Relaxed surfaces of Sc2PS (R-3m)

Miller indices refer to the conventional cell with roughly a = 3.7 Å, c = 18.2 Å. A slab's termination, or an adsorbate's site, needn't be the most stable one. Unless it was free, the lattice is the bulk crystal's, which may come from another functional.

A (10-14) slab (6 P, 6 S and 12 Sc atoms), relaxed in r2SCAN:
24
Lattice="3.7198 0 0 0 7.468 0 0 0 28.1465" pbc="T T F"
S 1.86 1.887 7.406
P 1.86 5.591 7.351
Sc 0 3.798 7.637
Sc 0 7.42 7.625
Sc 1.86 1.81 10.12
S 0 3.736 10.149
Sc 1.86 5.652 10.064
P 0 7.463 10.134
Sc 0 0.032 12.709
P 1.86 1.852 12.748
Sc 0 3.67 12.794
S 1.86 5.587 12.754
Sc 1.86 1.889 15.353
P 0 3.707 15.398
Sc 1.86 5.527 15.437
S 0 7.44 15.393
S 1.86 1.823 17.998
Sc 0 3.749 18.026
P 1.86 5.564 18.013
Sc 0 7.375 18.083
Sc 1.86 1.76 20.51
Sc 1.86 5.606 20.522
S 0 3.672 20.74
P 0 7.436 20.795
